Relaxed surfaces of La5Si3Ni2 (Cmcm)

Miller indices refer to the conventional cell with roughly a = 4.6 Å, b = 10.2 Å, c = 20.9 Å. A slab's termination, or an adsorbate's site, needn't be the most stable one. Unless it was free, the lattice is the bulk crystal's, which may come from another functional.

A (132) slab (40 La, 16 Ni and 24 Si atoms), relaxed in r2SCAN:
80
Lattice="8.5114 0 0 -1.7467 21.5684 0 0 0 27.5673" pbc="T T F"
La 0.853 1.969 8.231
La 5.761 3.861 8.231
Si 2.91 4.192 8.439
Ni 3.64 2.045 8.876
La 0.659 5.994 9.046
La 5.832 7.915 9.139
Si 2.843 8.059 9.172
Ni 3.896 5.998 9.399
Si 6.282 20.865 9.551
La 4.131 18.612 9.783
La 0.804 20.9 9.934
La 5.693 11.986 9.991
La 0.74 10.065 10.158
Si -1.391 18.729 10.159
Si 7.89 3.396 10.521
Si 3.825 9.68 10.632
La 5.769 1.104 10.704
Ni 0.31 1.165 10.814
Ni 3.14 11.913 10.784
La 2.391 3.232 11.212
La 0.978 13.909 11.287
Si -0.575 7.486 11.546
Si 4.039 13.925 11.505
Ni 3.373 16.134 11.523
La 6.151 16.169 11.465
Ni 0.096 5.235 11.836
La 5.668 5.223 11.79
La 2.554 7.143 12.008
Si 2.964 20.178 12.208
La 0.788 17.84 12.257
La 6.068 20.355 12.606
Ni -0.302 11.445 12.694
Si 3.913 18.026 12.766
La 5.88 9.402 12.993
Si 0.394 9.136 13.094
La 2.647 11.211 13.171
La 2.461 0.367 13.444
Si 4.686 2.594 13.361
La 7.647 2.677 13.688
Ni 5.455 0.336 13.754
Ni -0.215 15.481 13.813
La 6.105 13.141 13.88
La 2.779 15.451 14.123
Si 0.554 13.224 14.207
La 2.593 4.607 14.396
Si 4.846 6.682 14.474
La 7.871 6.416 14.574
Si -0.42 19.36 14.802
Ni 5.542 4.373 14.873
La 5.937 17.031 14.962
La 2.705 19.546 15.31
Si 0.529 17.208 15.359
La 2.686 8.675 15.56
Ni 5.144 10.582 15.731
La -0.428 10.594 15.777
Si 5.815 8.331 16.021
Ni 0.12 21.252 16.044
Si 1.201 1.893 16.063
La 5.853 21.217 16.102
La 4.262 1.909 16.28
La 2.849 12.585 16.355
Ni 2.1 3.904 16.783
Ni 4.93 14.653 16.754
Si 1.415 6.137 16.935
La -0.529 14.714 16.863
Si 5.861 12.422 17.047
La 4.5 5.753 17.409
Si 4.885 18.657 17.408
La 8.058 3.831 17.576
La 2.689 16.486 17.634
La -0.638 18.774 17.785
Si 5.723 16.521 18.016
Ni 1.344 9.82 18.168
Si 2.397 7.759 18.395
La -0.592 7.903 18.428
La 4.581 9.824 18.521
Ni 1.6 13.773 18.692
Si 2.33 11.625 19.128
La -0.521 11.956 19.336
La 4.387 13.849 19.336

A (131) slab (40 La, 16 Ni and 24 Si atoms), relaxed in r2SCAN with the first 30 atoms held:
80
Lattice="8.5114 0 0 3.3824 21.0223 0 0 0 26.443" pbc="T T F"
La 2.78 16.688 11.297
Si 8.117 20.788 11.432
La 5.993 14.526 11.469
Si 9.064 14.488 11.751
La 11.215 20.944 11.772
Si 4.687 3.953 11.932
La 5.919 18.52 11.912
La 7.758 3.915 12.214
Si 9.017 18.675 12.252
La 2.46 1.753 12.386
Ni 5.429 1.754 12.548
Si 4.735 8.124 12.548
La 7.832 7.885 12.836
La 2.46 5.956 12.948
Ni 5.429 5.912 13.104
Ni 4.94 12.16 13.339
La 7.909 12.116 13.495
La 2.537 10.187 13.607
Si 5.634 9.948 13.895
Ni 4.94 16.318 13.895
La 7.909 16.319 14.057
La 2.611 14.157 14.229
Si 4.735 20.42 14.191
Si 5.682 14.119 14.511
La 7.832 20.575 14.531
Si 1.305 3.584 14.692
La 11.048 18.151 14.671
La 4.376 3.546 14.974
Si 5.634 18.306 15.011
La 7.589 1.385 15.146
La 5.414 12.799 7.591
La 9.236 10.887 8.217
Ni 2.987 12.794 8.311
Si 3.697 10.581 8.537
La 5.875 17.026 8.489
Si 8.082 0.174 8.783
La 9.276 14.79 8.807
Ni 3.097 17.04 8.83
La 2.528 0.317 8.901
Si 3.856 14.839 9.009
La 9.334 18.936 9.122
Si 8.175 4.222 9.329
La 2.574 4.268 9.514
Si 3.918 19.127 9.504
La 5.978 2.125 9.585
Ni 0.56 2.106 9.739
Si 8.254 8.411 9.84
La 6.04 6.277 10.108
La 2.715 8.209 10.059
Ni 8.95 6.198 10.276
Ni 8.309 12.473 10.485
La 5.997 10.448 10.702
Ni 8.187 16.704 10.907
La 2.805 12.444 11.04
Si 9.089 10.279 11.184
Si 1.28 7.793 15.259
La 7.564 5.628 15.403
Ni 2.182 1.369 15.536
La 4.372 7.625 15.741
Ni 2.06 5.599 15.957
Ni 9.93 11.874 16.167
La 4.329 11.795 16.335
La 7.654 9.863 16.384
Si 2.115 9.662 16.603
Ni 9.809 15.966 16.704
La 7.795 13.805 16.929
La 4.391 15.947 16.858
Si 9.833 19.968 16.939
Si 10.705 13.85 17.114
La 4.418 20.158 17.321
Si 6.513 3.233 17.434
La 7.841 17.755 17.542
Ni 7.272 1.032 17.613
La 1.093 3.282 17.636
Si 10.798 17.898 17.66
Si 6.672 7.492 17.906
La 4.494 1.046 17.954
Ni 7.382 5.278 18.132
La 9.644 7.185 18.226
La 4.955 5.273 18.852
